Relaxed crystal structures

Ca6CBi2 (Fm-3m), relaxed in r2SCAN:
{"group": "Fm-3m", "cell": {"a": 10.118}, "sites": [["C", "4a", 0, 0, 0], ["Bi", "8c", 0.25, 0.25, 0.25], ["Ca", "24e", 0.2409, 0, 0]]}

Sr6CBi2 (Fm-3m), relaxed in r2SCAN:
{"group": "Fm-3m", "cell": {"a": 10.827}, "sites": [["C", "4a", 0, 0, 0], ["Bi", "8c", 0.25, 0.25, 0.25], ["Sr", "24e", 0.2414, 0, 0]]}

Ca6SiBi2 (P21/c), relaxed in r2SCAN:
{"group": "P2_1/n", "cell": {"a": 7.46, "b": 8.004, "c": 10.558, "beta": 90.21}, "sites": [["Si", "2a", 0, 0, 0], ["Bi", "4e", 0.5211, 0.9251, 0.2522], ["Ca", "4e", 0.102, 0.037, 0.2551], ["Ca", "4e", 0.6892, 0.1892, 0.0522], ["Ca", "4e", 0.1865, 0.3039, 0.9502]]}

Ca6RuBi2 (P21/c), relaxed in r2SCAN:
{"group": "P2_1/n", "cell": {"a": 7.271, "b": 7.927, "c": 10.342, "beta": 90.28}, "sites": [["Ru", "2a", 0, 0, 0], ["Bi", "4e", 0.5234, 0.9206, 0.253], ["Ca", "4e", 0.0872, 0.0254, 0.2514], ["Ca", "4e", 0.6949, 0.1825, 0.0439], ["Ca", "4e", 0.1823, 0.2959, 0.9539]]}

Rb6Bi2O (R-3), relaxed in r2SCAN:
{"group": "R-3", "cell": {"a": 10.107, "c": 12.114}, "sites": [["O", "3a", 0, 0, 0], ["Bi", "6c", 0, 0, 0.372], ["Rb", "18f", 0.1888, 0.2528, 0.1294]]}

Cs6PtBi2 (R-3m), relaxed in r2SCAN:
{"group": "R-3m", "cell": {"a": 6.549, "c": 34.735}, "sites": [["Pt", "3a", 0, 0, 0], ["Bi", "6c", 0, 0, 0.0798], ["Cs", "6c", 0, 0, 0.192], ["Cs", "6c", 0, 0, 0.3061], ["Cs", "6c", 0, 0, 0.4158]]}

Ca6CBi2 (Fm-3m), relaxed in r2SCANh:
{"group": "Fm-3m", "cell": {"a": 10.117}, "sites": [["C", "4a", 0, 0, 0], ["Bi", "8c", 0.25, 0.25, 0.25], ["Ca", "24e", 0.2408, 0, 0]]}

Mg6CBi2 (Fm-3m), relaxed in r2SCAN:
{"group": "Fm-3m", "cell": {"a": 9.049}, "sites": [["C", "4a", 0, 0, 0], ["Bi", "8c", 0.25, 0.25, 0.25], ["Mg", "24e", 0.2428, 0, 0]]}

Ca6CBi2 (P4/mmm), relaxed in r2SCAN:
{"group": "P4/mmm", "cell": {"a": 5.042, "c": 10.206}, "sites": [["C", "1a", 0, 0, 0], ["Bi", "2h", 0.5, 0.5, 0.2659], ["Ca", "2f", 0, 0.5, 0], ["Ca", "2g", 0, 0, 0.2341], ["Ca", "2e", 0, 0.5, 0.5]]}

Ca6CBi2 (P-3m1), relaxed in r2SCAN:
{"group": "P-3m1", "cell": {"a": 7.105, "c": 5.981}, "sites": [["C", "1a", 0, 0, 0], ["Bi", "2d", "1/3", "2/3", 0.7517], ["Ca", "6i", 0.1588, 0.8412, 0.2358]]}
